Relaxed crystal structures

Ag2SnTeS2 (Imm2), relaxed in r2SCAN:
{"group": "Imm2", "cell": {"a": 4.311, "b": 12.433, "c": 6.104}, "sites": [["Ag", "4d", 0, 0.3159, 0], ["Sn", "2a", 0, 0, 0.0818], ["Te", "2b", 0, 0.5, 0.2848], ["S", "4d", 0, 0.1653, 0.2833]]}
